Relaxed structures from a DFT study of interstitial H near the interface of amorphous ZrO2 on amorphous Al2O3

They can include metastable forms and reference structures, such as a clean host or a free molecule. Learned potentials proposed many of the starting structures, and made any amorphous part.

A periodic cell (Al52HO158Zr40, net moment 1 μB), relaxed in HSE06:
251
Lattice="11 0 0 0 11 0 0 0 23.5601" pbc="T T T"
Al 3.272 7.132 0.107
O 0.699 4.504 0.158
Zr 0.015 6.551 0.183
Zr 4.619 2.217 0.418
Zr 1.098 9.462 0.387
O 9.6 3.078 0.53
O 7.099 7.262 0.484
O 2.289 0.141 0.585
O 3.731 5.406 0.563
Zr 8.12 1.774 0.805
O 10.076 8.272 1.06
Zr 8.026 8.914 1.064
Zr 4.472 9.969 1.071
O 1.644 7.564 1.277
O 4.366 7.753 1.448
O 8.583 10.927 1.398
O 7.415 4.996 1.589
O 0.855 1.944 1.678
O 6.301 9.806 1.763
Zr 5.342 5.752 1.888
O 4.333 1.032 1.985
O 4.99 3.627 1.998
O 10.215 5.841 2.109
Zr 0.011 3.808 2.168
O 0.721 9.841 2.37
O 6.951 1.587 2.552
O 3.297 9.832 2.724
Zr 2.066 0.574 2.761
O 1.607 4.318 3.1
Zr 10.643 8.09 3.059
O 8.487 8.949 3.115
Zr 3.001 7.897 3.29
Zr 8.302 5.351 3.381
O 3.942 6.096 3.374
O 6.66 6.699 3.367
Zr 7.434 10.783 3.458
Zr 5.196 2.323 3.57
O 9.499 3.607 3.567
O 1.248 7.143 3.9
O 3.311 1.532 4.116
O 9.09 0.736 4.17
O 6.973 3.917 4.185
O 9.403 6.969 4.373
O 0.986 0.727 4.466
O 6.06 9.568 4.458
Zr 2.734 4.908 4.612
O 4.457 3.83 4.694
Zr 7.473 7.951 4.858
Zr 8.374 2.498 4.996
O 10.882 8.973 4.971
O 6.528 1.417 5.087
O 3.49 8.326 5.212
Zr 10.404 10.841 5.521
O 8.463 9.703 5.636
O 1.849 3.356 5.663
O 7.554 5.984 5.666
Zr 5.903 4.707 5.94
Zr 2.348 1.375 5.964
Zr 10.939 7.151 6.046
O 1.632 5.901 6.075
Zr 4.819 9.471 6.158
O 4.165 0.434 6.342
O 10.024 1.938 6.272
O 10.234 5.175 6.273
O 4.199 5.843 6.334
O 6.536 8.33 6.647
O 7.747 3.493 6.66
O 1.289 10.858 6.769
O 4.941 3.277 7.195
Zr 0.752 4.119 7.189
O 1.15 8.093 7.406
Zr 5.768 1.435 7.518
Zr 8.541 5.274 7.505
Zr 2.963 6.908 7.501
O 9.433 7.309 7.624
Zr 7.84 9.72 7.571
O 9.935 10.46 7.578
O 7.796 0.831 7.689
O 1.582 2.308 7.93
O 6.476 5.335 7.917
O 5.854 10.36 7.915
O 3.794 8.739 7.95
Zr 9.593 1.612 8.262
O 10.039 3.737 8.407
O 1.526 5.507 8.449
Zr 0.762 9.861 8.447
O 4.105 1.057 8.968
Zr 5.157 4.302 8.99
O 6.237 2.519 9.237
O 4.054 6.129 9.256
O 0.014 0.711 9.53
O 8.636 5.598 9.531
O 8.4 9.259 9.48
Zr 4.36 10.044 9.539
O 3.297 3.628 9.677
O 2.234 10.47 9.741
Zr 2.273 1.775 9.786
Zr 9.494 7.449 9.928
O 0.141 8.669 10.038
O 8.989 2.187 10.111
O 5.769 8.54 10.179
Zr 2.238 5.318 10.31
O 0.887 3.746 10.636
Zr 9.64 4.078 10.603
O 2.318 7.313 10.634
O 5.875 0.007 10.68
Zr 5.575 1.931 11.06
O 5.526 4.134 11.082
O 10.59 6.076 11.132
Zr 4.447 7.281 11.114
Zr 7.285 9.617 11.177
O 3.685 9.211 11.401
Zr 10.207 0.869 11.465
O 3.681 1.669 11.482
O 8.443 7.854 11.589
Zr 1.607 8.966 11.629
O 1.295 1.459 11.762
O 8.256 0.33 11.919
O 8.256 4.47 12.108
O 10.197 2.757 12.23
O 6.149 6.572 12.222
Al 6.558 4.851 12.255
O 10.968 10.115 12.303
Al 0.896 3.229 12.363
O 3.162 5.688 12.419
H 3.701 4.967 12.758
Al 2.721 1.252 12.937
O 6.451 2.112 12.884
Al 10.756 6.278 12.893
Al 7.543 7.362 13.119
O 1.111 7.458 13.119
O 6.968 9.111 13.155
O 0.601 4.774 13.296
O 2.114 10.481 13.418
Al 8.107 1.349 13.477
O 2.221 2.944 13.554
O 9.076 6.328 13.696
O 9.824 0.771 13.839
O 4.22 0.682 13.853
Al 2.632 6.669 13.918
O 6.617 4.642 14.023
Al 8.403 4.572 14.132
Al 0.308 10.686 14.064
O 3.528 8.208 14.165
Al 5.623 1.561 14.381
O 8.64 2.838 14.42
Al 3.578 10.046 14.453
O 7.021 0.483 14.681
O 4.369 5.879 14.687
Al 6.849 9.712 14.821
Al 1.477 4.072 14.88
O 6.764 7.332 14.908
O 0.845 1.206 15.083
Al 10.197 2.123 15.091
Al 4.906 7.553 15.194
Al 5.423 4.649 15.314
O 1.914 5.815 15.319
O 5.177 9.514 15.416
O 10.797 9.651 15.406
O 5.23 2.854 15.538
O 10.8 3.81 15.553
O 8.207 9.187 15.826
O 8.403 5.208 15.974
O 3.031 10.779 15.976
Al 8.184 7.314 16.086
Al 2.165 1.325 16.245
O 2.364 3.178 16.195
O 9.958 7.084 16.39
O 9.589 1.216 16.488
Al 9.301 10.419 16.546
Al 10.2 5.178 16.637
Al 0.033 8.46 16.693
O 4.341 7.393 16.86
O 5.832 4.89 17.074
Al 2.184 6.225 17.051
Al 4.333 10.311 17.187
Al 5.471 2.436 17.312
O 5.244 0.768 17.398
O 1.6 7.912 17.358
O 7.217 2.849 17.537
Al 7.619 4.656 17.52
O 0.651 5.503 17.591
Al 8.473 1.652 17.75
O 7.352 7.154 17.683
O 10.331 9.704 17.821
O 8.001 10.97 17.82
O 2.429 1.527 17.955
Al 2.498 3.366 17.99
Al 5.617 7.639 18.013
O 9.522 4.356 18.12
O 3.15 5.177 18.099
O 5.545 9.369 18.201
O 2.966 10.06 18.411
O 4.367 3.168 18.583
Al 4.866 4.986 18.641
Al 2.114 8.651 18.894
Al 6.904 10.21 18.924
O 1.119 3.538 19.159
O 9.09 2.041 19.323
Al 0.093 5.043 19.265
O 7.571 5.105 19.264
O 5.29 6.588 19.365
Al 10.664 10.368 19.432
Al 2.649 0.492 19.462
Al 7.992 6.929 19.468
O 9.724 6.805 19.683
O 7.658 8.812 19.714
O 0.826 0.617 19.771
Al 8.763 3.816 19.78
O 0.645 8.966 19.841
O 1.1 6.216 20.206
O 3.01 7.91 20.189
O 6.665 0.402 20.283
Al 0.962 2.296 20.406
O 2.716 1.993 20.472
O 5.295 4.431 20.455
Al 3.936 3.211 20.595
Al 10.988 7.534 20.621
O 9.414 10.773 20.576
Al 8.222 1.264 20.715
O 10.201 4.208 20.756
O 3.707 10.619 20.776
O 7.772 3.017 21.039
Al 2.668 6.301 21.036
Al 5.686 6.071 21.181
O 7.243 6.935 21.187
Al 5.237 0.26 21.45
O 2.949 4.518 21.369
Al 7.221 8.67 21.422
Al 3.933 8.863 21.403
O 5.02 2.215 21.612
O 5.635 9.346 21.684
Al 6.337 3.449 21.854
O 4.294 6.943 21.948
O 0.424 2.407 22.116
O 0.042 8.048 22.321
Al 9.493 10.622 22.329
O 8.439 1.012 22.484
Al 10.314 3.844 22.572
O 6.35 5.058 22.597
O 8.367 9.292 22.603
O 1.929 6.343 22.691
O 9.393 5.493 22.959
Al 2.468 4.54 23.137
O 3.1 8.92 23.069
O 0.034 10.94 23.072
O 5.062 0.321 23.228
Al 1.245 1.531 23.507
O 6.554 2.678 23.504
O 2.746 2.768 23.455
Al 7.718 5.709 23.512

A periodic cell (Al52HO158Zr40, charge -1), relaxed in HSE06:
251
Lattice="11 0 0 0 11 0 0 0 23.5601" pbc="T T T"
Al 3.268 7.133 0.097
O 0.699 4.508 0.159
Zr 0.011 6.556 0.175
Zr 4.618 2.225 0.423
Zr 1.096 9.466 0.403
O 9.597 3.082 0.533
O 7.117 7.276 0.476
O 2.284 0.149 0.585
O 3.718 5.408 0.56
Zr 8.117 1.776 0.812
O 10.09 8.278 1.061
Zr 8.038 8.924 1.067
Zr 4.476 9.97 1.062
O 1.653 7.556 1.265
O 4.368 7.749 1.437
O 8.587 10.931 1.384
O 7.4 5.002 1.601
O 0.857 1.955 1.681
O 6.303 9.811 1.76
Zr 5.316 5.754 1.908
O 4.326 1.046 1.989
O 4.978 3.637 1.997
O 10.226 5.854 2.108
Zr 0.003 3.821 2.18
O 0.736 9.817 2.385
O 6.936 1.59 2.546
O 3.297 9.842 2.694
Zr 2.073 0.585 2.765
Zr 10.63 8.05 3.07
O 8.483 8.939 3.112
O 1.575 4.314 3.153
Zr 2.973 7.902 3.26
Zr 8.261 5.334 3.412
O 3.915 6.103 3.382
O 6.63 6.696 3.371
Zr 7.408 10.78 3.468
Zr 5.184 2.354 3.582
O 9.476 3.605 3.565
O 1.242 7.096 3.908
O 9.084 0.721 4.138
O 3.297 1.565 4.116
O 6.931 3.897 4.186
O 9.383 6.944 4.373
O 0.981 0.732 4.462
O 6.054 9.544 4.456
O 4.425 3.877 4.694
Zr 2.689 4.953 4.663
Zr 7.464 7.945 4.856
Zr 8.357 2.475 4.989
O 10.869 8.946 4.968
O 6.525 1.379 5.062
O 3.471 8.374 5.133
Zr 10.387 10.829 5.51
O 7.54 5.956 5.65
O 8.442 9.704 5.618
O 1.859 3.378 5.713
Zr 2.332 1.367 5.969
Zr 5.858 4.724 5.971
Zr 10.925 7.147 6.077
O 1.627 5.924 6.163
Zr 4.792 9.427 6.155
O 4.153 0.39 6.293
O 9.976 1.88 6.258
O 10.253 5.171 6.296
O 4.165 5.856 6.465
O 7.738 3.477 6.64
O 6.533 8.297 6.64
O 1.279 10.829 6.749
O 4.954 3.231 7.165
Zr 0.767 4.118 7.272
O 1.13 8.081 7.45
Zr 5.748 1.387 7.498
Zr 8.536 5.238 7.497
O 9.407 7.31 7.605
Zr 7.828 9.695 7.565
O 9.916 10.434 7.554
O 7.776 0.802 7.694
Zr 2.887 6.874 7.696
O 1.513 2.249 7.907
O 6.468 5.29 7.93
O 5.838 10.321 7.908
O 3.805 8.703 7.968
Zr 9.569 1.594 8.267
O 9.973 3.709 8.359
O 1.594 5.437 8.54
Zr 0.736 9.872 8.451
O 4.049 0.988 8.87
Zr 5.154 4.228 9.006
O 6.203 2.431 9.23
O 10.959 0.669 9.522
O 8.635 5.593 9.519
O 4.141 6.038 9.454
O 8.381 9.249 9.471
Zr 4.342 10.029 9.541
O 3.268 3.598 9.562
Zr 2.316 1.777 9.748
O 2.221 10.435 9.748
Zr 9.473 7.44 9.929
O 0.082 8.689 10.03
O 8.982 2.184 10.135
O 5.792 8.543 10.2
O 2.318 7.37 10.318
O 0.711 3.786 10.463
Zr 2.233 5.237 10.512
Zr 9.633 4.074 10.61
O 5.873 10.983 10.649
Zr 5.658 1.905 11.122
O 5.599 4.059 11.063
O 10.572 6.106 11.143
Zr 4.47 7.287 11.091
Zr 7.314 9.642 11.186
O 3.761 1.604 11.449
O 3.656 9.149 11.437
Zr 10.238 0.925 11.483
O 1.369 1.492 11.647
O 8.463 7.883 11.601
Zr 1.567 8.924 11.556
H 2.59 3.885 11.791
O 8.248 0.363 11.927
O 8.25 4.461 12.147
O 10.306 2.799 12.245
O 6.198 6.577 12.194
Al 1.064 3.283 12.257
Al 6.533 4.848 12.274
O 3.319 6.055 12.258
O 10.998 10.155 12.278
Al 2.751 1.232 12.902
O 6.481 2.117 12.949
Al 10.789 6.294 12.891
O 1.128 7.498 13.04
Al 7.561 7.366 13.114
O 0.745 4.831 13.229
O 6.976 9.12 13.159
O 2.113 10.526 13.437
Al 8.12 1.341 13.512
O 2.104 2.756 13.687
O 9.108 6.329 13.704
O 4.271 0.646 13.818
O 9.851 0.785 13.82
Al 2.74 6.627 13.842
O 6.617 4.646 14.041
Al 8.408 4.565 14.112
Al 0.327 10.689 14.077
O 3.532 8.229 14.204
Al 5.634 1.537 14.415
O 8.652 2.835 14.428
Al 3.578 10.052 14.455
O 7.041 0.464 14.714
O 4.385 5.9 14.71
Al 1.494 4.067 14.849
Al 6.855 9.688 14.836
O 6.772 7.355 14.909
Al 10.217 2.128 15.088
O 0.78 1.136 15.223
Al 4.901 7.567 15.219
Al 5.408 4.641 15.309
O 1.942 5.826 15.276
O 10.779 9.617 15.376
O 10.802 3.843 15.5
O 5.191 9.52 15.46
O 5.221 2.839 15.558
O 8.213 9.182 15.848
O 8.405 5.216 15.978
O 3.077 10.829 15.975
Al 8.189 7.309 16.09
O 2.356 3.204 16.215
Al 2.168 1.349 16.252
O 9.961 7.082 16.404
O 9.535 1.227 16.467
Al 9.304 10.426 16.543
Al 10.211 5.184 16.621
Al 0.037 8.461 16.68
O 4.335 7.396 16.886
Al 2.208 6.231 17.01
O 5.828 4.886 17.076
Al 4.354 10.325 17.187
Al 5.471 2.444 17.332
O 1.603 7.913 17.346
O 5.276 0.771 17.453
Al 7.618 4.663 17.515
O 7.215 2.859 17.553
O 0.674 5.496 17.567
O 7.348 7.157 17.687
Al 8.458 1.649 17.753
O 10.355 9.722 17.806
O 8.014 10.962 17.845
O 2.456 1.547 17.964
Al 2.498 3.388 17.994
Al 5.617 7.646 18.026
O 9.544 4.366 18.12
O 3.155 5.191 18.101
O 5.542 9.371 18.225
O 2.968 10.067 18.401
O 4.368 3.181 18.602
Al 4.868 4.997 18.641
Al 2.12 8.653 18.878
Al 6.901 10.216 18.935
O 1.126 3.545 19.168
Al 0.1 5.047 19.244
O 9.092 2.049 19.32
O 7.581 5.11 19.259
O 5.296 6.592 19.376
Al 10.672 10.377 19.424
Al 2.658 0.5 19.456
Al 7.992 6.935 19.468
O 9.724 6.819 19.678
O 7.657 8.817 19.723
O 0.834 0.625 19.766
Al 8.772 3.824 19.776
O 0.651 8.973 19.833
O 1.101 6.224 20.19
O 3.014 7.917 20.183
O 6.673 0.407 20.297
Al 0.97 2.3 20.411
O 2.72 1.993 20.486
O 5.305 4.436 20.463
Al 3.943 3.213 20.589
Al 10.992 7.541 20.611
O 9.426 10.783 20.575
Al 8.23 1.272 20.716
O 10.205 4.219 20.757
O 3.717 10.623 20.769
O 7.779 3.027 21.04
Al 2.668 6.305 21.023
Al 5.689 6.075 21.189
O 7.245 6.936 21.188
O 2.951 4.522 21.36
Al 7.223 8.67 21.43
Al 3.934 8.869 21.399
Al 5.241 0.268 21.452
O 5.027 2.219 21.608
O 5.636 9.348 21.695
Al 6.341 3.456 21.854
O 4.292 6.946 21.946
O 0.422 2.41 22.117
O 0.036 8.048 22.313
Al 9.496 10.631 22.329
O 8.446 1.023 22.484
Al 10.309 3.847 22.573
O 6.351 5.063 22.605
O 8.374 9.3 22.6
O 1.925 6.344 22.675
O 9.387 5.492 22.965
Al 2.463 4.543 23.127
O 3.098 8.925 23.064
O 0.034 10.942 23.078
O 5.061 0.331 23.228
Al 1.243 1.538 23.512
O 6.553 2.683 23.504
O 2.746 2.774 23.451
Al 7.714 5.711 23.528

A periodic cell (Al52HO158Zr40, charge -1), relaxed in HSE06:
251
Lattice="11 0 0 0 11 0 0 0 23.5601" pbc="T T T"
Al 3.272 7.145 0.089
O 0.702 4.519 0.157
Zr 0.014 6.563 0.179
Zr 4.628 2.256 0.431
Zr 1.088 9.472 0.402
O 9.607 3.092 0.526
O 7.104 7.262 0.524
O 2.28 0.153 0.591
O 3.729 5.422 0.552
Zr 8.117 1.792 0.804
O 10.077 8.284 1.068
Zr 8.026 8.93 1.066
Zr 4.459 9.99 1.053
O 1.65 7.562 1.265
O 4.361 7.77 1.434
O 8.572 10.943 1.391
O 7.409 4.994 1.611
O 0.856 1.961 1.688
O 6.288 9.821 1.758
Zr 5.324 5.787 1.909
O 4.313 1.074 1.993
O 4.984 3.669 2.005
O 10.216 5.859 2.114
Zr 10.99 3.827 2.174
O 0.737 9.81 2.395
O 6.92 1.613 2.519
O 3.301 9.861 2.7
Zr 2.073 0.597 2.776
O 1.578 4.336 3.119
Zr 10.617 8.065 3.078
O 8.469 8.954 3.121
Zr 2.957 7.923 3.258
Zr 8.257 5.34 3.418
O 3.905 6.13 3.378
O 6.629 6.69 3.393
Zr 7.371 10.805 3.446
Zr 5.173 2.379 3.587
O 9.467 3.598 3.563
O 1.231 7.092 3.912
O 3.283 1.598 4.119
O 9.054 0.7 4.182
O 6.935 3.915 4.217
O 9.373 6.953 4.388
O 0.984 0.713 4.483
O 6.065 9.561 4.484
Zr 2.669 4.972 4.635
O 4.416 3.913 4.7
Zr 7.453 7.967 4.883
O 6.515 1.393 5.015
Zr 8.342 2.481 5.001
O 10.882 8.952 4.983
O 3.457 8.387 5.138
Zr 10.381 10.824 5.534
O 1.825 3.379 5.654
O 7.514 5.981 5.707
O 8.48 9.642 5.685
Zr 2.336 1.38 5.983
Zr 5.84 4.744 5.998
Zr 10.903 7.132 6.073
O 1.61 5.916 6.174
Zr 4.762 9.421 6.197
O 4.16 0.387 6.251
O 9.996 1.909 6.266
O 10.218 5.16 6.28
O 4.17 5.89 6.497
O 7.749 3.471 6.669
O 6.507 8.318 6.67
O 1.268 10.855 6.789
O 4.897 3.239 7.178
Zr 0.755 4.113 7.216
Zr 5.671 1.373 7.538
Zr 8.523 5.238 7.523
O 1.106 8.065 7.46
O 9.423 7.267 7.648
Zr 7.788 9.722 7.596
O 9.898 10.47 7.603
O 7.734 0.824 7.666
Zr 2.882 6.894 7.723
O 1.59 2.324 7.894
O 6.456 5.25 7.978
O 3.764 8.722 8.006
O 5.799 10.33 7.966
Zr 9.532 1.611 8.251
O 10.022 3.72 8.407
Zr 0.726 9.84 8.449
O 1.629 5.364 8.55
O 3.906 0.944 8.77
Zr 5.103 4.21 9.019
O 6.038 2.374 9.28
O 0.029 0.752 9.498
O 4.108 6.02 9.457
O 8.337 9.223 9.478
O 8.614 5.567 9.554
Zr 4.315 10.097 9.65
Zr 2.211 1.708 9.768
O 2.156 10.366 9.807
O 3.269 3.539 9.927
Zr 9.44 7.427 9.94
O 0.03 8.7 10.043
O 8.946 2.166 10.106
O 5.748 8.539 10.206
O 2.271 7.348 10.261
Zr 2.158 5.292 10.514
Zr 9.599 4.041 10.631
O 5.882 0.039 10.703
O 0.801 3.736 10.657
O 5.707 4.122 11.001
O 10.623 6.075 11.113
Zr 4.499 7.254 11.088
Zr 5.464 1.999 11.233
Zr 7.279 9.65 11.213
O 3.624 1.195 11.303
Zr 10.235 0.82 11.45
O 3.634 9.067 11.465
O 8.445 7.864 11.618
Zr 1.548 8.903 11.555
O 1.287 1.444 11.744
O 8.368 0.206 11.951
O 10.157 2.701 12.239
O 8.297 4.513 12.166
O 3.264 5.919 12.207
O 6.179 6.567 12.229
Al 6.565 4.836 12.296
O 0.016 10.099 12.308
Al 0.861 3.15 12.377
O 6.746 2.065 12.759
Al 2.785 1.176 12.887
Al 10.784 6.27 12.881
H 4.625 2.804 12.995
O 1.157 7.438 13.02
Al 7.556 7.369 13.144
O 0.684 4.765 13.223
O 6.935 9.111 13.181
Al 8.204 1.333 13.516
O 2.134 10.485 13.469
O 2.166 2.832 13.562
O 4.341 0.553 13.732
O 9.134 6.337 13.721
Al 2.787 6.591 13.817
O 9.89 0.754 13.876
O 6.647 4.575 14.054
Al 0.365 10.676 14.094
Al 5.595 1.726 14.151
Al 8.439 4.561 14.155
O 3.59 8.19 14.155
Al 3.643 10.024 14.437
O 8.719 2.837 14.466
O 6.998 0.559 14.666
O 4.413 5.858 14.654
Al 1.54 4.071 14.846
Al 6.842 9.808 14.818
O 6.8 7.274 14.906
Al 10.26 2.121 15.133
O 0.861 1.174 15.174
O 1.978 5.82 15.249
Al 4.947 7.526 15.185
Al 5.405 4.585 15.298
O 10.819 9.628 15.411
O 10.867 3.83 15.533
O 5.216 9.479 15.473
O 5.252 2.781 15.584
O 8.205 9.216 15.8
O 8.457 5.192 15.985
O 3.17 10.872 15.951
Al 8.199 7.342 16.08
Al 2.228 1.358 16.235
O 2.428 3.2 16.174
O 9.966 7.096 16.413
O 9.625 1.215 16.515
Al 10.254 5.195 16.629
Al 9.318 10.419 16.551
Al 0.055 8.457 16.705
O 4.298 7.322 16.838
O 5.855 4.899 17.049
Al 2.299 6.259 16.987
Al 4.36 10.321 17.204
Al 5.525 2.363 17.336
O 1.629 7.923 17.347
O 7.253 2.858 17.549
Al 7.628 4.669 17.498
O 0.736 5.52 17.544
O 5.362 0.692 17.658
O 7.341 7.173 17.66
Al 8.504 1.655 17.759
O 10.346 9.703 17.826
O 8.016 10.979 17.818
O 2.502 1.555 17.944
Al 2.549 3.392 17.968
Al 5.592 7.602 17.984
O 9.612 4.392 18.145
O 3.193 5.169 18.087
O 5.49 9.31 18.206
O 2.948 10.081 18.383
O 4.42 3.16 18.581
Al 4.908 4.965 18.627
Al 2.12 8.664 18.885
Al 6.798 10.299 18.858
O 1.171 3.541 19.144
Al 0.157 5.034 19.213
O 7.605 5.131 19.235
O 9.115 2.064 19.329
Al 2.668 0.511 19.446
O 5.293 6.572 19.352
Al 7.978 6.996 19.443
Al 10.676 10.385 19.431
O 0.84 0.644 19.74
O 9.698 6.906 19.688
O 7.599 8.889 19.67
Al 8.801 3.852 19.775
O 0.669 8.994 19.854
O 1.099 6.241 20.179
O 3.027 7.925 20.174
O 6.668 0.432 20.301
Al 0.981 2.312 20.403
O 2.732 2.001 20.48
O 5.319 4.438 20.46
Al 3.953 3.222 20.59
Al 10.988 7.559 20.616
O 9.437 10.796 20.585
Al 8.234 1.284 20.712
O 10.246 4.231 20.752
O 3.722 10.634 20.756
O 7.804 3.051 21.041
Al 2.672 6.315 21.015
Al 5.698 6.095 21.172
O 7.228 6.993 21.156
O 2.957 4.532 21.355
Al 7.214 8.733 21.378
Al 3.937 8.882 21.395
Al 5.239 0.29 21.457
O 5.034 2.238 21.616
O 5.627 9.379 21.719
Al 6.355 3.476 21.844
O 4.298 6.959 21.938
O 0.434 2.413 22.114
O 0.044 8.061 22.325
Al 9.488 10.637 22.335
O 8.436 1.031 22.484
Al 10.323 3.856 22.566
O 6.377 5.089 22.585
O 8.358 9.307 22.596
O 1.928 6.354 22.669
O 9.39 5.502 22.964
Al 2.469 4.556 23.125
O 3.091 8.936 23.058
O 0.023 10.95 23.093
O 5.052 0.361 23.235
Al 1.248 1.548 23.517
O 6.561 2.714 23.5
O 2.75 2.787 23.456
Al 7.722 5.713 23.543
